Relaxed structures from a DFT study of rutile TiO2; (111) film at -2% biaxial strain

They can include metastable forms, forms that only their symmetry keeps from distorting, and reference structures, such as a clean host or a free molecule. Many lattices were held, and may come from another functional. Learned potentials proposed many of the starting structures, and made any amorphous part.

A crystal, started in the rutile structure (TiO2), relaxed in PBEsol while clamped as a (111) film:
{"group": "Cm", "cell": {"a": 6.438, "b": 6.366, "c": 2.947, "beta": 91.88}, "sites": [["O", "2a", 0.1928, 0.5, 0.0087], ["O", "2a", 0.2998, 0, 0.9949], ["O", "4b", 0.4967, 0.3039, 0.5013], ["Ti", "2a", 0.4925, 0.5, 0.0026], ["Ti", "2a", 0.493, 0, 0.5117]]}

A crystal, started in the rutile structure (TiO2), relaxed in r2SCAN+rVV10 while clamped as a (111) film:
{"group": "C2/m", "cell": {"a": 6.424, "b": 6.353, "c": 2.958, "beta": 91.86}, "sites": [["O", "4h", 0, 0.1962, 0.5], ["O", "4i", 0.1965, 0.5, 0.0068], ["Ti", "2a", 0, 0, 0], ["Ti", "2d", 0, 0.5, 0.5]]}

A crystal, started in the rutile structure (TiO2), relaxed in LDA while clamped as a (111) film:
{"group": "C2/m", "cell": {"a": 6.38, "b": 6.308, "c": 2.928, "beta": 91.89}, "sites": [["O", "4h", 0, 0.1964, 0.5], ["O", "4i", 0.1968, 0.5, 0.0076], ["Ti", "2a", 0, 0, 0], ["Ti", "2d", 0, 0.5, 0.5]]}
